Relaxed structures from a DFT study of Ta on Sc's site in ScAl7N8 (Cm)

They can include metastable forms and reference structures, such as a clean host or a free molecule. Learned potentials proposed many of the starting structures, and made any amorphous part.

A periodic cell (Al28N32Sc3Ta, charge +1, net moment 1 μB), relaxed in DD-RSH-CAM:
64
Lattice="-5.0116 6.3218 5.4805 5.0116 6.3218 -5.4805 -5.0257 6.3218 -5.484" pbc="T T T"
Al 0.045 11.042 -8.175
N -0.629 9.49 -7.415
Al -2.513 9.485 -7.327
Al -2.443 12.646 -7.307
N -0.524 12.645 -7.313
N -3.049 6.312 -5.47
Al 0.038 6.323 -5.453
N 2.031 6.318 -5.465
Al -4.965 9.502 -5.473
N -3.024 9.488 -5.468
Sc -0.025 9.482 -5.476
N 2.048 9.482 -5.48
N -2.96 12.645 -5.485
Al -4.962 15.764 -5.474
N -3.024 15.799 -5.472
N -0.599 7.802 -4.504
Al -2.487 7.889 -4.531
Al 2.533 7.935 -4.532
N -5.585 7.98 -4.534
N -5.602 10.965 -4.503
Al -2.465 11.086 -4.537
N -0.583 11.162 -4.486
Al -2.463 14.203 -4.536
N -5.601 14.315 -4.499
N -5.577 17.296 -4.499
N -3.073 4.726 -2.72
Al 0.023 4.77 -2.74
N 1.94 4.756 -2.728
Al -4.974 7.921 -2.731
N -3.077 7.918 -2.724
Al 0.024 7.878 -2.742
N 1.938 7.887 -2.732
Al -4.996 11.04 -2.743
N -3.08 11.053 -2.723
Al 0.046 11.076 -2.744
Al -4.998 14.249 -2.736
N -3.085 14.239 -2.726
N -5.641 9.472 -1.951
N -0.62 6.326 -1.932
Al -7.524 9.479 -1.854
Al -2.542 12.648 -1.863
N -0.62 12.67 -1.911
Al -2.434 3.158 -1.821
N -0.517 3.169 -1.828
Al -2.503 6.324 -1.838
Al -2.433 9.486 -1.826
N -0.514 9.492 -1.823
Al -7.469 12.639 -1.831
N -5.546 12.642 -1.814
Al -4.98 6.328 0.034
N -3.027 6.323 0.017
Sc -0.002 6.318 0
Sc -5.029 9.48 -0.012
N -2.954 9.486 0
Ta -0.099 12.59 0.007
Al -2.459 4.726 0.939
Al -2.458 7.916 0.941
N -5.592 7.817 0.991
Al -2.495 11.028 0.955
Al -7.482 11.065 0.951
N -5.602 11.159 0.972
Al -4.962 7.915 2.735
N -3.07 4.756 2.756
N -3.065 7.891 2.758

A periodic cell (Al28N32Sc3Ta, net moment 2 μB), relaxed in DD-RSH-CAM:
64
Lattice="-5.0116 6.3218 5.4805 5.0116 6.3218 -5.4805 -5.0257 6.3218 -5.484" pbc="T T T"
Al 0.046 11.033 -8.199
N -0.629 9.482 -7.409
Al -2.511 9.48 -7.326
Al -2.437 12.642 -7.315
N -0.52 12.644 -7.315
N -3.053 6.321 -5.475
N 2.051 6.322 -5.465
Al -4.96 9.501 -5.458
N -3.021 9.488 -5.469
Sc -0.017 9.473 -5.479
N 2.054 9.488 -5.485
Sc -5.012 12.643 -5.486
N -2.945 12.643 -5.485
Al -4.961 15.788 -5.458
N -3.021 15.799 -5.468
Al 0.048 6.322 -5.45
N -0.596 7.802 -4.502
Al -2.498 7.866 -4.547
Al 2.555 7.949 -4.518
N -5.589 8.046 -4.472
N -5.598 10.982 -4.505
Al -2.456 11.078 -4.54
N -0.576 11.149 -4.499
Al -2.456 14.209 -4.541
N -5.597 14.305 -4.505
N -5.588 17.24 -4.47
N -3.068 4.724 -2.718
Al 0.019 4.766 -2.74
N 1.932 4.753 -2.72
Al -4.967 7.933 -2.72
N -3.07 7.919 -2.72
Al 0.019 7.878 -2.74
N 1.932 7.889 -2.719
Al -5.002 11.042 -2.739
N -3.089 11.046 -2.733
Al 0.053 11.072 -2.746
Al -5.001 14.244 -2.738
N -3.088 14.239 -2.733
N -0.631 12.644 -1.995
N -0.62 6.322 -1.927
N -5.643 9.483 -1.929
Al -2.522 12.643 -1.877
Al -2.432 3.155 -1.825
N -0.515 3.156 -1.823
Al -2.504 6.322 -1.845
Al -7.525 9.485 -1.846
Al -2.433 9.487 -1.824
N -0.516 9.486 -1.823
Al -7.483 12.645 -1.8
N -5.544 12.643 -1.812
Al -4.979 6.321 0.027
N -3.028 6.322 0.012
Sc -5.029 9.492 0
N -2.959 9.478 -0.003
Ta -0.24 12.638 -0.007
Al -2.454 4.73 0.941
Al -2.453 7.913 0.939
Al -7.51 11.099 0.935
N -5.587 7.816 0.98
Al -2.454 11.016 0.962
N -5.607 11.163 0.979
Al -4.958 7.892 2.733
N -3.061 4.755 2.752
N -3.061 7.889 2.751

A periodic cell (Al28N32Sc3Ta, charge -1, net moment 3 μB), relaxed in DD-RSH-CAM:
64
Lattice="-5.0116 6.3218 5.4805 5.0116 6.3218 -5.4805 -5.0257 6.3218 -5.484" pbc="T T T"
Al 0.019 11.067 -8.217
N -0.628 9.504 -7.41
Al -2.503 9.487 -7.325
Al -2.435 12.643 -7.29
N -0.524 12.643 -7.27
N 1.93 6.321 -5.461
Al -4.958 9.396 -5.478
N -2.997 9.489 -5.458
Sc -0.009 9.485 -5.473
N 2.06 9.459 -5.483
Sc -5.021 12.643 -5.479
N -2.951 12.643 -5.468
N -2.997 15.797 -5.459
Al -4.958 15.89 -5.478
N -2.875 6.321 -5.397
Al -0.021 6.321 -5.447
N -0.576 7.823 -4.483
N -5.604 7.927 -4.481
Al -2.46 7.896 -4.513
Al 2.551 7.891 -4.528
N -5.583 10.94 -4.533
Al -2.457 11.082 -4.519
N -0.566 11.148 -4.469
Al -2.458 14.205 -4.519
N -5.583 14.347 -4.533
N -5.604 17.359 -4.481
Al -5.031 11.02 -2.756
Al -5.031 14.267 -2.756
N -3.086 4.725 -2.709
Al 0.029 4.768 -2.727
N 1.938 4.763 -2.709
Al -4.993 7.898 -2.737
N -3.086 7.917 -2.71
Al 0.029 7.876 -2.727
N 1.938 7.88 -2.709
N -3.129 11.033 -2.733
Al 0.067 11.062 -2.688
N -3.129 14.254 -2.733
N -0.814 12.644 -2.021
N -0.623 6.322 -1.924
N -5.639 9.461 -1.929
Al -2.659 12.643 -1.851
Al -2.445 3.155 -1.826
N -0.539 3.189 -1.835
Al -2.506 6.321 -1.843
Al -7.515 9.478 -1.844
Al -2.445 9.488 -1.826
N -0.539 9.454 -1.836
Al -7.523 12.643 -1.798
N -5.553 12.643 -1.838
N -3.009 6.321 0.017
Sc -5.021 9.48 0.007
N -2.951 9.506 -0.003
Al -4.972 6.322 0.061
Al -2.433 4.703 0.922
Al -2.433 7.94 0.922
N -5.578 7.816 1.011
Al -7.472 11.068 0.968
N -5.587 11.142 0.997
Al -2.46 11.073 0.952
N -3.027 4.728 2.716
N -3.027 7.914 2.716
Al -4.945 7.903 2.792
Ta -4.968 6.321 5.187

A periodic cell (Al28N32Sc3Ta, charge -2, net moment 2 μB), relaxed in DD-RSH-CAM:
64
Lattice="-5.0116 6.3218 5.4805 5.0116 6.3218 -5.4805 -5.0257 6.3218 -5.484" pbc="T T T"
Al 0.065 11.078 -8.229
N -0.609 9.491 -7.392
Al -2.505 9.491 -7.32
Al -2.444 12.611 -7.287
N -0.529 12.633 -7.218
N -2.849 6.413 -5.552
Al -0.079 6.323 -5.474
N 1.853 6.336 -5.487
Al -4.975 9.443 -5.454
N -3.017 9.49 -5.45
Sc 0.012 9.488 -5.459
N 2.075 9.456 -5.459
N -2.957 12.595 -5.454
Sc -5.021 12.679 -5.471
N -2.761 15.629 -5.528
Al -4.815 15.931 -5.489
Ta -4.968 18.587 -5.288
N -5.584 7.934 -4.561
Al 2.57 7.86 -4.564
N -0.582 7.829 -4.492
Al -2.46 7.894 -4.537
N -5.572 10.972 -4.526
Al -2.435 11.057 -4.507
Al -2.398 14.116 -4.506
N -5.558 14.405 -4.526
N -0.549 11.132 -4.424
N -5.988 17.316 -4.339
Al -4.955 7.83 -2.8
N 1.951 7.84 -2.75
Al -4.963 11.021 -2.76
Al -4.979 14.269 -2.752
Al -0.053 4.741 -2.713
N 1.834 4.744 -2.657
N -3.056 7.896 -2.72
Al 0.03 7.863 -2.741
N -3.057 11.042 -2.71
N -3.068 14.214 -2.716
N -3.014 4.681 -2.637
Al 0.064 11.066 -2.606
N -5.591 9.44 -2.023
N -0.619 6.324 -1.91
Al -7.459 9.424 -1.907
Al -7.439 12.645 -1.863
N -5.535 12.637 -1.886
Al -2.414 3.124 -1.797
N -0.517 3.126 -1.804
Al -2.492 6.304 -1.835
N -0.538 9.421 -1.829
Al -2.456 9.46 -1.792
Al -2.506 12.633 -1.801
N -0.609 12.648 -1.829
N -2.98 6.326 0.039
Sc -5.216 9.431 -0.014
N -3.102 9.467 -0.013
Al -4.938 6.295 0.088
Al -2.427 4.707 0.939
Al -2.448 7.98 0.933
Al -7.649 11.06 0.89
N -5.628 11.146 0.987
Al -2.746 11.056 0.96
N -5.544 7.742 1.067
N -3.03 4.726 2.742
N -3.045 7.9 2.746
Al -4.953 7.849 2.814

A periodic cell (Al28N32Sc3Ta, charge -3, net moment 1 μB), relaxed in DD-RSH-CAM:
64
Lattice="-5.0116 6.3218 5.4805 5.0116 6.3218 -5.4805 -5.0257 6.3218 -5.484" pbc="T T T"
Al 0.165 11.052 -8.158
N -0.609 9.502 -7.468
Al -2.485 9.541 -7.397
Al -2.425 12.643 -7.385
Al -2.485 15.745 -7.397
N -0.487 12.643 -7.276
N -2.909 9.617 -5.552
N -2.909 15.67 -5.552
Al -0.556 6.321 -5.45
Sc -0.099 9.441 -5.471
Al -4.831 9.489 -5.488
N -2.926 12.643 -5.504
Al -4.831 15.798 -5.488
Ta 4.608 6.321 -5.395
N 1.988 9.435 -5.441
Sc -4.992 12.643 -5.44
Al 2.347 7.667 -4.701
N -5.588 10.91 -4.551
N -5.588 14.377 -4.551
Al -2.717 7.915 -4.52
N -4.721 7.962 -4.499
Al -2.41 11.118 -4.534
N -0.537 11.167 -4.476
Al -2.41 14.168 -4.534
N -4.721 17.324 -4.499
N -0.777 7.903 -4.402
N 1.907 4.775 -2.779
N 1.907 7.867 -2.779
Al -4.979 11.037 -2.778
Al -4.979 14.249 -2.778
Al -0.011 4.752 -2.737
Al -4.846 7.913 -2.678
Al -0.011 7.891 -2.737
N -3.063 11.059 -2.735
Al 0.064 11.07 -2.719
N -3.063 14.228 -2.735
N -2.975 4.718 -2.529
N -2.975 7.925 -2.529
N -5.638 12.643 -2.053
N -5.62 9.463 -1.987
N -0.555 6.322 -1.871
Al -7.495 12.643 -1.919
N -0.539 12.643 -1.919
N -0.486 3.132 -1.788
Al -2.426 6.321 -1.754
N -0.486 9.51 -1.788
Al -2.4 3.105 -1.74
Al -2.4 9.538 -1.74
Al -2.585 12.643 -1.664
N -7.647 12.643 -0.089
N -3.713 12.643 -0.073
Sc -5.111 9.524 0.009
N -3.024 9.53 0.039
Al -4.921 6.321 0.055
N -2.974 6.322 0.086
Al -2.665 11.297 0.779
Al -2.453 4.656 0.933
Al -2.453 7.987 0.933
N -5.548 7.798 1.004
Al -7.729 11.05 0.961
N -5.789 11.062 1.078
N -3.065 4.708 2.726
N -3.065 7.935 2.727
Al -4.947 7.895 2.761

A periodic cell (Al28N32Sc3Ta, charge -4), relaxed in DD-RSH-CAM:
64
Lattice="-5.0116 6.3218 5.4805 5.0116 6.3218 -5.4805 -5.0257 6.3218 -5.484" pbc="T T T"
Al 0.152 11.055 -8.17
N -0.608 9.5 -7.472
Al -2.484 9.549 -7.398
Al -2.41 12.643 -7.431
Al -2.484 15.738 -7.398
N -0.476 12.643 -7.263
N -2.91 9.624 -5.555
N -2.91 15.663 -5.555
Sc -0.091 9.427 -5.473
Al -4.832 9.494 -5.497
Sc -4.974 12.643 -5.451
N -2.91 12.643 -5.513
Al -4.831 15.793 -5.497
Al -0.593 6.321 -5.428
Ta 4.577 6.322 -5.39
N 1.989 9.436 -5.433
Al 2.365 7.631 -4.704
N -5.581 10.917 -4.556
N -5.58 14.369 -4.556
Al -2.736 7.923 -4.517
N -4.721 7.976 -4.509
Al -2.402 11.122 -4.531
N -0.527 11.157 -4.489
Al -2.402 14.164 -4.53
N -4.721 17.311 -4.509
N -0.81 7.916 -4.391
N 1.885 4.766 -2.767
N 1.885 7.877 -2.767
Al -4.972 11.049 -2.775
Al -4.972 14.237 -2.775
Al -0.02 4.749 -2.738
Al -4.859 7.91 -2.69
Al -0.02 7.894 -2.738
N -3.059 11.067 -2.736
Al 0.08 11.072 -2.73
N -3.059 14.219 -2.735
N -2.987 4.712 -2.519
N -2.987 7.931 -2.519
N -5.662 12.643 -2.06
N -5.62 9.465 -1.991
N -0.447 12.643 -1.964
N -0.569 6.321 -1.874
Al -7.521 12.643 -1.921
N -0.487 3.131 -1.793
Al -2.438 6.321 -1.752
N -0.487 9.512 -1.793
Al -2.399 3.081 -1.731
Al -2.399 9.562 -1.731
Al -2.518 12.643 -1.577
N -7.654 12.643 -0.084
Sc -5.103 9.538 0.007
N -3.022 9.529 0.047
N -3.776 12.643 -0.041
Al -4.918 6.321 0.059
N -2.971 6.322 0.093
Al -2.646 11.334 0.776
Al -2.445 4.652 0.933
Al -2.445 7.991 0.933
N -5.539 7.808 0.991
Al -7.748 11.042 0.963
N -5.822 11.049 1.09
N -3.05 4.692 2.721
N -3.05 7.951 2.721
Al -4.932 7.893 2.751

A periodic cell (Al28N32Sc3Ta, charge -2, net moment 4 μB), relaxed in DD-RSH-CAM:
64
Lattice="-5.0116 6.3218 5.4805 5.0116 6.3218 -5.4805 -5.0257 6.3218 -5.484" pbc="T T T"
Al 0.009 11.065 -8.213
N -0.62 9.496 -7.406
Al -2.498 9.481 -7.329
Al -2.431 12.643 -7.284
N -0.518 12.643 -7.253
Al -0.057 6.321 -5.459
N 1.9 6.321 -5.466
Al -4.954 9.343 -5.493
N -2.975 9.501 -5.459
Sc -0.005 9.498 -5.467
N 2.058 9.461 -5.497
Sc -5.018 12.643 -5.479
N -2.946 12.643 -5.463
N -2.975 15.786 -5.459
Al -4.954 15.944 -5.493
N -2.687 6.321 -5.428
N -0.545 7.839 -4.474
Al -2.435 7.906 -4.534
Al 2.534 7.882 -4.536
N -5.567 10.925 -4.549
Al -2.438 11.087 -4.514
N -0.551 11.153 -4.46
Al -2.438 14.2 -4.514
N -5.567 14.361 -4.549
N -5.65 7.927 -4.449
N -5.65 17.36 -4.449
Al -5.015 11.019 -2.769
Al -5.015 14.268 -2.769
N -3.09 4.731 -2.728
Al 0.035 4.761 -2.72
N 1.938 4.764 -2.698
Al -5.002 7.9 -2.732
N -3.09 7.912 -2.728
Al 0.035 7.882 -2.72
N 1.938 7.878 -2.698
N -3.12 11.032 -2.736
N -3.12 14.255 -2.736
Al 0.062 11.1 -2.631
N -0.794 12.643 -2.021
Al -2.502 6.321 -1.856
N -0.62 6.322 -1.926
N -5.631 9.469 -1.926
N -5.536 12.643 -1.876
Al -2.443 3.155 -1.836
N -0.547 3.193 -1.842
Al -7.509 9.484 -1.848
Al -2.443 9.488 -1.836
N -0.547 9.45 -1.842
Al -7.494 12.643 -1.827
Al -2.609 12.643 -1.84
Ta -9.826 12.643 -0.2
N -2.992 6.321 0.008
Sc -5.016 9.467 0.014
N -2.953 9.504 -0.017
Al -4.958 6.321 0.079
Al -2.418 4.692 0.913
Al -2.418 7.951 0.913
Al -7.447 11.059 0.947
Al -2.477 11.083 0.945
N -5.562 7.812 1.021
N -5.557 11.125 1.006
N -3.015 4.724 2.699
N -3.015 7.919 2.699
Al -4.95 7.865 2.85

A periodic cell (Al28N32Sc3Ta, charge +1, atomic moments summing to 0.7 μB), relaxed in r2SCAN:
64
Lattice="-5.0116 6.3218 5.4805 5.0116 6.3218 -5.4805 -5.0257 6.3218 -5.484" pbc="T T T"
Al 0.04 11.046 -8.212
N -0.634 9.493 -7.44
Al -2.513 9.486 -7.332
Al -2.445 12.642 -7.308
N -0.525 12.642 -7.316
N -3.05 6.332 -5.466
Al 0.043 6.321 -5.457
N 2.029 6.325 -5.465
Ta 4.91 6.375 -5.473
Al -4.96 9.525 -5.478
N -3.025 9.488 -5.471
Sc -0.02 9.485 -5.495
N 2.062 9.482 -5.48
N -2.955 12.643 -5.486
Al -4.962 15.782 -5.477
N -3.023 15.802 -5.468
N -0.59 7.801 -4.505
Al -2.469 7.901 -4.53
Al 2.515 7.937 -4.526
N -5.581 8 -4.496
N -5.604 10.967 -4.495
Al -2.466 11.083 -4.537
N -0.584 11.154 -4.488
Al -2.467 14.203 -4.538
N -5.605 14.326 -4.499
N -5.581 17.302 -4.535
N -3.076 4.726 -2.724
Al 0.027 4.762 -2.74
N 1.94 4.756 -2.732
Al -4.965 7.922 -2.694
N -3.072 7.917 -2.722
Al 0.027 7.876 -2.737
N 1.942 7.888 -2.726
Al -4.995 11.043 -2.733
N -3.084 11.048 -2.727
Al 0.051 11.048 -2.746
Al -4.993 14.244 -2.74
N -3.08 14.235 -2.724
N -0.622 6.317 -1.938
N -5.643 9.477 -1.942
Al -2.543 12.64 -1.862
N -0.624 12.615 -1.917
Al -2.436 3.158 -1.826
N -0.516 3.151 -1.823
Al -2.502 6.32 -1.838
Al -7.524 9.482 -1.845
Al -2.437 9.485 -1.822
N -0.518 9.475 -1.827
N -5.548 12.645 -1.813
Al -7.472 12.65 -1.826
Al -4.978 6.316 0.028
N -3.028 6.321 0.015
Sc -0.003 6.326 0
Sc -5.037 9.481 0.005
N -2.957 9.484 0
Al -2.461 4.731 0.942
Al -2.462 7.915 0.94
Al -2.476 11.033 0.948
Al -7.498 11.076 0.95
N -5.597 7.796 0.998
N -5.61 11.168 0.979
Al -4.963 7.889 2.74
N -3.065 4.756 2.76
N -3.069 7.887 2.757
